Relaxed point defects in MgGa2SnN4 (I-42m)

Each is one defect in a periodic cell, named by the atoms that it adds and removes. Nearby atoms may have rearranged, and its site needn't be the most stable one. Unless it was free, the lattice is the bulk crystal's, which may come from another functional.

Ga in place of one N atom (Ga21Mg10N39Sn10, charge +1, atomic moments summing to 0.7 μB), loosely relaxed in r2SCAN:
80
Lattice="-9.285 4.6425 0 -4.6425 -9.285 0 4.6425 0 9.3326" pbc="T T T"
Sn -11.782 -2.374 0.037
N -10.297 -5.903 1.205
N -5.903 -5.634 1.182
N -8.163 -3.432 1.235
N -3.443 -3.433 1.219
N -10.484 -1.164 1.218
N -5.785 -1.15 1.224
N -1.033 -1.086 1.249
N -8.103 1.135 1.23
N -3.432 1.136 1.222
Ga 0.319 0.237 2.084
Ga -4.665 -6.662 2.186
Ga -11.333 -4.766 2.319
Ga -7.027 -4.555 2.336
Ga -2.304 -4.631 2.297
Ga -9.301 -2.27 2.305
Ga -4.65 -2.322 2.308
Ga -6.934 -0.013 2.332
Ga -2.403 -0.036 2.338
Ga -4.56 2.27 2.349
Ga -9.256 2.178 2.368
N -8.084 -5.808 3.427
N -3.487 -5.753 3.396
N -10.403 -3.493 3.423
N -1.185 -3.493 3.428
N -5.81 -3.45 3.412
N -3.482 -1.194 3.418
N -8.12 -1.141 3.417
N -1.094 1.048 3.414
N -5.776 1.164 3.418
N 1.094 -1.222 3.514
Mg -6.907 -6.975 4.641
Mg -2.331 -6.962 4.616
Sn -9.23 -4.638 4.691
Sn -4.644 -4.598 4.666
Mg -6.958 -2.291 4.665
Mg -2.325 -2.333 4.678
Sn -9.271 0.013 4.674
Sn -4.629 -0.014 4.665
Mg -6.924 2.306 4.692
Sn -0.004 -0.056 4.854
N -3.462 -8.091 5.916
N -5.783 -5.802 5.876
N -1.186 -5.789 5.865
N -8.098 -3.455 5.917
N -3.49 -3.46 5.914
N 1.173 -3.453 5.904
N -5.791 -1.144 5.901
N -3.434 1.151 5.867
N -5.774 3.491 5.918
N -1.205 -1.212 5.981
Ga -4.639 -6.93 7.002
Ga -6.898 -4.608 6.979
Ga -2.325 -4.628 6.981
Ga -4.657 -2.299 7.018
Ga 0.014 -2.346 7.023
Ga -9.259 -2.239 6.961
Ga -6.939 0.022 6.982
Ga -2.336 0.001 7.028
Ga 2.333 0.026 6.973
Ga -4.59 2.294 6.952
N -1.179 -8.044 8.019
N -8.116 -1.075 8.019
N -3.396 3.442 8.013
N -3.488 -5.775 8.073
N -1.171 -3.472 8.081
N -5.806 -3.444 8.084
N -3.491 -1.142 8.094
N 1.194 -1.138 8.078
N -5.75 1.184 8.074
N -1.138 1.157 8.073
Mg -9.288 -4.663 8.962
Sn -2.322 -6.923 9.31
Mg -4.638 -4.597 9.3
Mg 0.028 -4.594 9.28
Sn -2.328 -2.309 9.323
Sn 2.366 -2.305 9.297
Mg -4.661 -0.029 9.327
Mg 0.015 0.003 9.313
Sn -2.292 2.309 9.327

Ga in place of one N atom (Ga21Mg10N39Sn10, charge -1, atomic moments summing to 0.6 μB), loosely relaxed in r2SCAN:
80
Lattice="-9.285 4.6425 0 -4.6425 -9.285 0 4.6425 0 9.3326" pbc="T T T"
Sn -6.957 -6.965 0.017
Mg -4.669 -4.684 0.011
Mg -9.286 -4.632 0.013
Sn -2.384 -2.386 0.012
Sn -6.975 -2.327 0.016
Mg -9.27 0.01 0.018
Mg -4.639 -0.009 0.011
Sn -6.927 2.334 0.026
N -1.172 -1.22 1.218
N -10.443 -1.113 1.246
N -3.436 1.102 1.243
N -8.095 1.158 1.248
Ga -3.658 -8.291 1.336
N -10.289 -5.922 1.268
N -5.955 -5.675 1.27
N -3.545 -3.518 1.257
N -8.183 -3.435 1.261
N -5.805 -1.162 1.252
Ga -2.361 -4.664 2.335
Ga -9.331 -2.296 2.346
Ga -4.672 -2.338 2.345
Ga -2.297 -0.037 2.332
Ga -9.269 2.294 2.334
Ga -7.063 -4.568 2.381
Ga -6.957 -0.004 2.351
Ga -4.546 2.243 2.376
Ga -4.898 -6.806 2.473
Ga -11.425 -4.862 2.461
N -1.184 -3.489 3.404
N -3.473 -1.209 3.407
N -8.133 -1.149 3.44
N -5.769 1.133 3.448
N -8.118 -5.809 3.489
N -3.545 -5.74 3.481
N -10.393 -3.509 3.497
N -5.85 -3.444 3.46
N -8.119 3.332 3.537
N -1.326 1.137 3.555
Mg -2.359 -6.973 4.631
Sn -0.012 -0.021 4.632
Sn -4.664 -4.575 4.719
Sn -0.022 -4.625 4.664
Mg -6.987 -2.291 4.702
Mg -2.299 -2.327 4.657
Sn -4.602 -0.043 4.663
Mg -6.924 2.256 4.731
Sn -9.255 -4.645 4.753
Mg -2.359 2.335 4.775
N -3.513 -8.128 5.876
N -5.793 -5.789 5.933
N -1.191 -5.803 5.885
N 1.145 -3.483 5.918
N -3.44 -3.445 5.918
N -5.788 -1.157 5.912
N -1.164 -1.172 5.915
N -3.492 1.117 5.938
N -8.1 -3.466 5.967
N -5.8 3.46 5.962
Ga -4.635 -6.964 7.002
Ga -0.008 -6.927 6.994
Ga -6.92 -4.618 7.032
Ga -2.328 -4.649 7.005
Ga -4.595 -2.29 6.996
Ga -0.02 -2.335 6.999
Ga -6.965 0.01 6.977
Ga -2.292 -0.009 7.015
Ga 2.249 -0.003 6.958
Ga -4.638 2.248 6.999
N -1.236 -8.094 8.002
N -5.708 -3.461 8.034
N -8.135 -1.088 8.024
N -3.431 3.409 8.023
N -3.486 -5.805 8.094
N -1.171 -3.491 8.104
N 1.143 -1.176 8.093
N -3.464 -1.136 8.109
N -5.811 1.144 8.106
N -1.138 1.155 8.098
Mg -4.864 4.416 8.997
Sn -6.946 -2.299 9.241

Ga in place of one Mg atom (Ga21Mg9N40Sn10, charge +1), relaxed in r2SCAN:
80
Lattice="-9.285 4.6425 0 -4.6425 -9.285 0 4.6425 0 9.3326" pbc="T T T"
Sn -6.962 -6.958 0.015
Mg -4.634 -4.637 0
Mg -9.288 -0.012 0.001
Sn -6.963 2.312 0.016
N -3.527 -8.175 1.186
N -10.44 -5.803 1.238
N -5.792 -5.798 1.241
N -8.125 -3.49 1.239
N -3.47 -3.473 1.246
N -10.457 -1.177 1.242
N -5.799 -1.159 1.242
N -1.11 -1.115 1.186
N -8.132 1.15 1.244
N -3.48 1.155 1.24
Ga -4.656 -6.962 2.335
Ga -11.602 -4.665 2.331
Ga -6.961 -4.638 2.333
Ga -2.321 -4.647 2.331
Ga -9.283 -2.332 2.328
Ga -4.639 -2.317 2.333
Ga -6.961 -0.011 2.337
Ga -2.319 0.017 2.336
Ga -9.268 2.312 2.336
Ga -4.64 2.317 2.336
N -8.12 -5.807 3.419
N -3.48 -5.82 3.413
N -10.464 -3.485 3.407
N -5.797 -3.482 3.42
N -1.162 -3.474 3.411
N -8.129 -1.17 3.42
N -3.461 -1.158 3.413
N -5.803 1.161 3.421
N -1.155 1.162 3.424
N -8.125 3.48 3.42
Mg -2.319 -6.969 4.665
Sn -4.643 -4.651 4.666
Sn -9.289 -4.644 4.653
Mg -6.958 -2.323 4.659
Mg -2.317 -2.323 4.667
Sn -9.286 -0.004 4.664
Sn -4.634 0.003 4.665
Sn 0.005 -0.001 4.677
Mg -6.963 2.316 4.663
Mg -2.32 2.322 4.668
N -3.467 -8.123 5.925
N -5.813 -5.81 5.923
N -1.158 -5.823 5.915
N -8.125 -3.485 5.904
N -3.472 -3.493 5.905
N 1.161 -3.481 5.907
N -5.797 -1.167 5.904
N -1.165 -1.16 5.913
N -3.481 1.177 5.921
N -5.805 3.481 5.909
Ga -4.642 -6.967 7.005
Ga -6.961 -4.63 6.992
Ga -2.311 -4.648 6.999
Ga -9.263 -2.32 6.992
Ga -4.631 -2.327 6.99
Ga -0.004 -2.325 6.997
Ga -6.959 -0.003 6.987
Ga -2.328 -0.002 7.003
Ga 2.321 -0.018 6.998
Ga -4.66 2.318 6.995
N -1.109 -8.172 8.142
N -3.468 -5.816 8.087
N -5.797 -3.493 8.083
N -1.155 -3.487 8.089
N -8.124 -1.158 8.085
N -3.486 -1.163 8.088
N 1.157 -1.155 8.089
N -5.799 1.156 8.089
N -1.173 1.169 8.09
N -3.531 3.53 8.144
Ga -9.283 -4.641 9.331
Mg -4.632 -4.649 9.326
Sn -6.955 -2.322 9.311
Sn -2.319 -2.324 9.331
Sn 2.316 -2.327 9.317
Mg -0.005 0.001 9.331

Sn in place of one N atom (Ga20Mg10N39Sn11, charge +1), loosely relaxed in r2SCAN:
80
Lattice="-9.285 4.6425 0 -4.6425 -9.285 0 4.6425 0 9.3326" pbc="T T T"
Sn -6.994 -6.902 0.03
Mg -9.289 -4.628 0.029
Mg -4.659 -4.629 0.029
Sn -6.977 -2.323 0.04
Sn -2.315 -2.328 0.018
Mg -4.63 -0.006 0.039
Sn -6.892 2.28 0.041
Mg -9.287 -0.044 0.061
Sn -3.929 -8.573 1.227
N -10.537 -1.221 1.241
N -0.964 -1.016 1.171
N -10.287 -5.931 1.284
N -5.944 -5.643 1.285
N -3.476 -3.451 1.253
N -8.19 -3.437 1.277
N -5.802 -1.154 1.268
N -8.098 1.138 1.26
N -3.429 1.127 1.257
Ga -2.358 -4.662 2.325
Ga -4.661 -2.319 2.346
Ga -7.066 -4.544 2.405
Ga -9.344 -2.321 2.359
Ga -6.952 -0.011 2.376
Ga -2.306 0.011 2.353
Ga -4.543 2.245 2.407
Ga -9.214 2.284 2.361
Ga -4.953 -6.758 2.522
Ga -11.386 -4.943 2.536
N -3.545 -5.756 3.443
N -1.175 -3.477 3.371
N -8.156 -1.158 3.441
N -3.44 -1.204 3.391
N -8.125 -5.793 3.515
N -10.436 -3.531 3.502
N -5.832 -3.427 3.463
N -5.77 1.141 3.481
N -1.313 1.147 3.581
N -8.098 3.321 3.606
Mg -2.362 -6.951 4.637
Sn -4.651 -4.569 4.707
Sn -0.008 -4.599 4.662
Mg -6.992 -2.29 4.713
Mg -2.287 -2.33 4.655
Sn -4.6 -0.072 4.657
Sn -0.033 -0.032 4.678
Sn -9.261 -4.637 4.785
Mg -6.885 2.265 4.821
Mg -2.363 2.34 4.791
N -3.54 -8.091 5.859
N -5.78 -5.782 5.91
N -1.205 -5.761 5.864
N -3.441 -3.436 5.907
N -5.789 -1.158 5.929
N -1.153 -1.202 5.941
N -3.456 1.064 5.919
N -8.116 -3.455 6.001
N 1.156 -3.486 5.951
N -5.753 3.499 6.11
Ga -4.649 -6.938 7.009
Ga -0.037 -6.866 6.973
Ga -6.884 -4.631 7.01
Ga -2.336 -4.625 7.009
Ga -4.583 -2.289 6.999
Ga -0.011 -2.349 7.031
Ga -6.957 0.011 6.994
Ga -2.274 -0.039 7.038
Ga 2.156 0.062 6.956
Ga -4.567 2.134 6.998
N -1.294 -7.991 7.985
N 1.126 -5.711 8.042
N -5.706 -3.473 8.036
N -3.339 3.348 8.003
N -3.508 -5.771 8.092
N -1.178 -3.483 8.123
N 1.161 -1.158 8.119
N -3.469 -1.142 8.128
N -5.783 1.135 8.142
N -1.11 1.135 8.096
Mg -4.993 4.289 8.4
Sn -6.983 -2.328 9.157

Sn in place of one N atom (Ga20Mg10N39Sn11, charge +3), loosely relaxed in r2SCAN:
80
Lattice="-9.285 4.6425 0 -4.6425 -9.285 0 4.6425 0 9.3326" pbc="T T T"
Mg -9.302 -4.609 0.025
Sn -6.974 -2.294 0.02
Mg -9.271 -0.031 0.047
Mg -4.627 -0.005 0.009
Sn -6.886 2.268 0.035
N -1.007 -1.079 1.144
N -5.946 -5.596 1.181
N -3.461 -3.454 1.23
N -3.429 1.144 1.232
N -10.291 -5.922 1.265
N -8.184 -3.419 1.252
N -10.515 -1.184 1.27
N -5.785 -1.145 1.253
N -8.084 1.128 1.258
Sn -4.115 -8.785 1.4
Ga -2.304 -4.591 2.334
Ga -4.645 -2.307 2.319
Ga -2.345 -0.038 2.259
Ga -4.847 -6.458 2.401
Ga -7.068 -4.515 2.369
Ga -9.321 -2.314 2.36
Ga -6.934 -0.017 2.373
Ga -9.196 2.227 2.377
Ga -4.545 2.243 2.388
Ga -11.33 -4.976 2.554
N -0.914 1.11 3.171
N -3.488 -5.703 3.44
N -1.157 -3.456 3.412
N -5.81 -3.43 3.428
N -8.145 -1.154 3.434
N -3.413 -1.184 3.382
N -8.081 -5.806 3.464
N -10.424 -3.54 3.484
N -5.753 1.141 3.471
N -8.06 3.296 3.598
Mg -6.894 -6.966 4.65
Mg -2.33 -6.939 4.631
Sn 0.014 -4.608 4.676
Sn -4.657 -4.537 4.723
Mg -6.976 -2.286 4.69
Mg -2.3 -2.324 4.676
Sn -4.594 -0.07 4.653
Sn 0.048 -0.07 4.686
Sn -9.218 -4.652 4.762
Mg -6.852 2.244 4.832
N -3.533 -8.063 5.843
N -3.368 1.095 5.833
N -5.797 -5.779 5.885
N -1.202 -5.755 5.87
N -3.488 -3.416 5.945
N -5.782 -1.16 5.921
N -1.148 -1.173 5.907
N 1.169 -3.488 5.955
N -8.104 -3.444 5.973
N -5.721 3.507 6.095
Ga 2.174 0.082 6.925
Ga -4.663 -6.923 6.997
Ga -0.03 -6.876 6.956
Ga -6.912 -4.616 7.012
Ga -2.336 -4.608 6.998
Ga -0.002 -2.333 7.002
Ga -6.94 0.001 6.98
Ga -2.269 -0.03 7.022
Ga -4.499 2.149 6.953
Ga -4.641 -2.277 7.052
N -1.269 -7.995 7.994
N 1.116 -5.71 8.039
N -3.343 3.393 8.05
N -3.528 -5.746 8.07
N -5.837 -3.446 8.145
N -1.189 -3.435 8.081
N -3.474 -1.122 8.11
N 1.178 -1.141 8.083
N -5.74 1.136 8.092
N -1.11 1.142 8.079
Mg -5.067 4.224 8.365
Sn -2.378 -6.894 9.312
Mg -0.025 -4.562 9.283
Sn 2.314 -2.371 9.277
Sn -7.062 -2.232 9.283

Sn in place of one N atom (Ga20Mg10N39Sn11, charge +5), loosely relaxed in r2SCAN:
80
Lattice="-9.285 4.6425 0 -4.6425 -9.285 0 4.6425 0 9.3326" pbc="T T T"
Sn -6.954 -2.298 0.002
Mg -9.266 -0.025 0.014
N -10.312 -5.892 1.193
N -5.905 -5.667 1.196
N -8.167 -3.43 1.235
N -5.783 -1.15 1.247
N -1.071 -1.107 1.187
N -8.086 1.123 1.238
N -3.458 1.144 1.216
N -3.468 -3.463 1.253
N -10.499 -1.192 1.284
Sn -4.264 -8.906 1.694
Ga -2.316 -4.601 2.34
Ga -4.668 -2.32 2.326
Ga -2.452 -0.051 2.29
Ga -6.93 -0.023 2.349
Ga -9.264 2.167 2.299
Ga -7.061 -4.523 2.357
Ga -9.253 -2.287 2.353
Ga -4.552 2.238 2.366
Ga -4.924 -6.415 2.556
Ga -11.056 -4.926 2.568
N -1.023 1.135 3.244
N -8.14 3.626 3.257
N -8.109 -5.797 3.438
N -5.812 -3.463 3.431
N -1.146 -3.465 3.42
N -3.473 -1.191 3.413
N -8.114 -1.144 3.431
N -5.791 1.179 3.436
N -3.474 -5.718 3.469
N -10.369 -3.478 3.497
Mg -6.962 -6.952 4.68
Mg -2.304 -6.926 4.665
Mg -6.966 -2.297 4.685
Mg -2.306 -2.321 4.666
Sn -9.264 0.009 4.677
Sn -4.648 -0.041 4.657
Mg -6.898 2.294 4.745
Sn -9.185 -4.645 4.79
Sn -4.647 -4.527 4.755
Sn -0.003 0.012 4.757
N -3.414 1.098 5.841
N -3.49 -8.064 5.868
N -5.789 -5.801 5.878
N -1.164 -5.768 5.895
N 1.175 -3.46 5.914
N -5.8 -1.161 5.927
N -1.143 -1.184 5.899
N -8.08 -3.445 5.983
N -3.455 -3.421 5.951
N -5.766 3.499 6.009
Ga 2.223 0.059 6.945
Ga -4.56 2.175 6.936
Ga -4.647 -6.923 7.002
Ga -0.012 -6.904 6.978
Ga -6.913 -4.65 7
Ga -2.3 -4.614 7.003
Ga -4.608 -2.266 7.016
Ga 0.005 -2.338 7.005
Ga -6.95 0.009 6.974
Ga -2.292 -0.02 7.008
N -1.228 -8.028 8.024
N -3.372 3.379 8.019
N -3.487 -5.766 8.058
N 1.134 -5.768 8.096
N -5.785 -3.493 8.096
N -1.155 -3.453 8.089
N -3.465 -1.129 8.1
N 1.176 -1.139 8.076
N -5.764 1.141 8.093
N -1.112 1.139 8.058
Mg -5.018 4.242 8.536
Sn -6.897 -2.242 9.225
Sn -2.365 -6.922 9.305
Mg -4.599 -4.619 9.308
Mg -0.012 -4.592 9.313
Sn 2.268 -2.389 9.267
Mg 0.001 -0.013 9.32
Sn -2.269 2.253 9.318

Sn in place of one N atom (Ga20Mg10N39Sn11, charge -1), loosely relaxed in r2SCAN:
80
Lattice="-9.285 4.6425 0 -4.6425 -9.285 0 4.6425 0 9.3326" pbc="T T T"
Sn -6.933 -6.98 0.004
Mg -9.262 -4.619 0.008
Sn -6.961 -2.316 0.005
Mg -9.222 0.061 0.002
Sn -6.917 2.377 0.015
Sn -3.718 -8.357 1.182
N -1.23 -1.285 1.191
N -5.79 -1.156 1.241
N -3.43 1.105 1.23
N -8.063 1.189 1.24
N -10.268 -5.896 1.273
N -5.95 -5.677 1.27
N -3.563 -3.551 1.254
N -8.169 -3.418 1.256
N -10.369 -1.038 1.26
Ga -2.342 -4.639 2.344
Ga -9.292 -2.266 2.349
Ga -4.669 -2.343 2.332
Ga -6.935 0.018 2.335
Ga -2.295 -0.05 2.302
Ga -9.266 2.301 2.311
Ga -7.055 -4.562 2.37
Ga -4.527 2.253 2.361
Ga -4.868 -6.747 2.513
Ga -11.359 -4.828 2.507
N -1.165 -3.472 3.407
N -3.467 -1.217 3.389
N -8.1 -1.125 3.437
N -5.75 1.147 3.434
N -8.104 -5.801 3.484
N -3.518 -5.704 3.505
N -10.343 -3.479 3.52
N -5.846 -3.439 3.454
N -1.316 1.141 3.523
N -8.11 3.355 3.517
Mg -2.341 -6.959 4.637
Mg -2.288 -2.318 4.647
Sn -4.592 -0.048 4.633
Sn -0.018 -0.017 4.616
Sn -0.009 -4.618 4.656
Sn -4.655 -4.548 4.728
Mg -6.974 -2.283 4.696
Mg -6.919 2.267 4.703
Sn -9.223 -4.64 4.766
Mg -2.34 2.338 4.761
N -3.526 -8.116 5.847
N -5.782 -5.774 5.927
N -1.17 -5.792 5.885
N 1.153 -3.464 5.894
N -3.419 -3.431 5.914
N -5.772 -1.15 5.896
N -1.161 -1.163 5.905
N -3.473 1.101 5.903
N -5.794 3.46 5.944
N -8.075 -3.454 5.971
Ga -6.956 0.028 6.936
Ga 2.223 0 6.914
Ga -4.623 2.22 6.949
Ga -4.624 -6.947 6.995
Ga 0.005 -6.932 6.994
Ga -6.912 -4.608 7.038
Ga -2.315 -4.647 6.999
Ga -4.564 -2.271 6.976
Ga -0.022 -2.332 6.977
Ga -2.274 0.01 7.006
N -1.27 -8.1 7.938
N -5.672 -3.442 8.018
N -8.117 -1.061 7.997
N -3.425 3.371 7.954
N -3.468 -5.799 8.093
N -1.162 -3.485 8.095
N 1.138 -1.179 8.07
N -3.447 -1.118 8.1
N -5.804 1.143 8.078
N -1.125 1.175 8.093
Mg -4.978 4.288 8.856
Sn -6.815 -2.165 9.196
Mg -0.033 -4.696 9.331
Sn 2.219 -2.43 9.319
Mg 0.012 -0.001 9.329

Sn in place of one N atom (Ga20Mg10N39Sn11, charge +2, atomic moments summing to 0.7 μB), loosely relaxed in r2SCAN:
80
Lattice="-9.285 4.6425 0 -4.6425 -9.285 0 4.6425 0 9.3326" pbc="T T T"
Sn -7.012 -6.903 0.016
Mg -9.297 -4.623 0.04
Mg -4.666 -4.607 0.01
Sn -6.979 -2.315 0.042
Sn -2.325 -2.346 -0.001
Mg -4.634 -0.009 0.038
Mg -9.281 -0.041 0.067
Sn -6.89 2.271 0.054
Sn -3.985 -8.694 1.207
N -0.981 -1.028 1.166
N -10.299 -5.922 1.292
N -5.928 -5.653 1.257
N -3.472 -3.454 1.253
N -8.183 -3.441 1.278
N -10.531 -1.213 1.261
N -5.8 -1.153 1.274
N -8.097 1.133 1.271
N -3.439 1.135 1.254
Ga -2.343 -4.64 2.337
Ga -4.658 -2.316 2.346
Ga -2.326 -0.005 2.325
Ga -7.059 -4.544 2.398
Ga -9.335 -2.329 2.369
Ga -6.949 -0.015 2.388
Ga -4.55 2.247 2.41
Ga -9.213 2.265 2.374
Ga -4.911 -6.68 2.492
Ga -11.383 -4.955 2.564
N -3.53 -5.753 3.44
N -1.174 -3.472 3.39
N -8.156 -1.161 3.446
N -3.433 -1.197 3.394
N -8.11 -5.8 3.503
N -10.436 -3.539 3.506
N -5.825 -3.435 3.456
N -5.768 1.142 3.489
N -1.198 1.142 3.461
N -8.093 3.309 3.617
Mg -2.352 -6.95 4.644
Sn -4.657 -4.566 4.718
Sn -0.003 -4.604 4.672
Mg -6.987 -2.292 4.711
Mg -2.298 -2.332 4.67
Sn -4.6 -0.072 4.662
Sn -0.014 -0.049 4.686
Mg -2.318 2.326 4.737
Sn -9.244 -4.645 4.784
Mg -6.876 2.26 4.837
N -3.552 -8.077 5.856
N -5.796 -5.781 5.91
N -1.209 -5.758 5.872
N -3.466 -3.437 5.927
N -5.787 -1.159 5.933
N -1.156 -1.195 5.937
N -3.417 1.075 5.892
N -8.115 -3.451 5.999
N 1.157 -3.487 5.959
N -5.74 3.503 6.124
Ga 2.141 0.075 6.944
Ga -4.664 -6.931 7.014
Ga -0.04 -6.869 6.971
Ga -6.898 -4.622 7.019
Ga -2.339 -4.622 7.013
Ga -4.605 -2.285 7.024
Ga -0.013 -2.347 7.027
Ga -6.953 0.009 6.991
Ga -2.272 -0.039 7.042
Ga -4.537 2.128 6.99
N -1.297 -7.989 7.987
N 1.117 -5.706 8.043
N -3.345 3.378 8.048
N -3.522 -5.762 8.092
N -5.755 -3.464 8.085
N -1.185 -3.469 8.117
N 1.164 -1.153 8.113
N -3.473 -1.137 8.129
N -5.768 1.133 8.133
N -1.115 1.137 8.101
Mg -5.064 4.242 8.332
Sn -7.005 -2.275 9.198

Sn in place of one N atom (Ga20Mg10N39Sn11, charge +4, atomic moments summing to 0.7 μB), loosely relaxed in r2SCAN:
80
Lattice="-9.285 4.6425 0 -4.6425 -9.285 0 4.6425 0 9.3326" pbc="T T T"
Mg -9.277 -4.611 0.005
Sn -6.964 -2.295 0.015
Mg -9.268 -0.03 0.037
Mg -4.633 -0.008 0.005
Sn -6.895 2.257 0.017
N -10.309 -5.899 1.237
N -5.922 -5.628 1.194
N -3.461 -3.459 1.242
N -8.175 -3.426 1.245
N -1.03 -1.09 1.163
N -3.447 1.149 1.231
N -10.508 -1.192 1.279
N -5.783 -1.148 1.254
N -8.085 1.123 1.251
Sn -4.2 -8.825 1.455
Ga -2.306 -4.595 2.34
Ga -4.653 -2.313 2.324
Ga -2.392 -0.043 2.274
Ga -9.222 2.201 2.347
Ga -7.063 -4.516 2.368
Ga -9.292 -2.309 2.361
Ga -6.934 -0.021 2.366
Ga -4.556 2.25 2.383
Ga -4.88 -6.443 2.484
Ga -11.243 -4.939 2.552
N -0.953 1.116 3.189
N -1.151 -3.461 3.418
N -5.81 -3.442 3.432
N -8.133 -1.153 3.435
N -3.437 -1.187 3.395
N -8.093 -5.801 3.455
N -3.478 -5.708 3.456
N -10.408 -3.517 3.488
N -5.772 1.161 3.459
N -8.087 3.415 3.473
Mg -2.317 -6.931 4.648
Mg -6.922 -6.96 4.661
Sn 0.017 -4.621 4.679
Sn -4.65 -4.528 4.74
Mg -6.973 -2.292 4.691
Mg -2.299 -2.322 4.674
Sn -4.619 -0.058 4.65
Sn 0.026 -0.033 4.704
Sn -9.208 -4.65 4.773
Mg -6.882 2.283 4.786
N -3.381 1.089 5.831
N -3.519 -8.058 5.851
N -5.792 -5.789 5.88
N -1.184 -5.762 5.886
N 1.174 -3.471 5.935
N -3.469 -3.417 5.949
N -5.79 -1.158 5.924
N -1.141 -1.174 5.902
N -8.097 -3.448 5.979
N -5.737 3.509 6.079
Ga 2.178 0.082 6.937
Ga -4.515 2.142 6.941
Ga -4.658 -6.92 7.001
Ga -0.02 -6.889 6.97
Ga -6.911 -4.634 7.006
Ga -2.318 -4.609 7.004
Ga -4.622 -2.269 7.034
Ga 0.002 -2.333 7.003
Ga -6.944 0.009 6.974
Ga -2.273 -0.029 7.017
N -1.247 -8.006 8.025
N -3.348 3.383 8.04
N -3.51 -5.753 8.067
N 1.127 -5.733 8.065
N -5.811 -3.465 8.119
N -1.171 -3.441 8.087
N -3.468 -1.125 8.107
N 1.179 -1.14 8.087
N -5.747 1.137 8.094
N -1.107 1.14 8.072
Mg -5.07 4.198 8.36
Sn -2.378 -6.9 9.317
Mg -0.017 -4.576 9.299
Sn 2.297 -2.381 9.276
Sn -6.983 -2.24 9.255
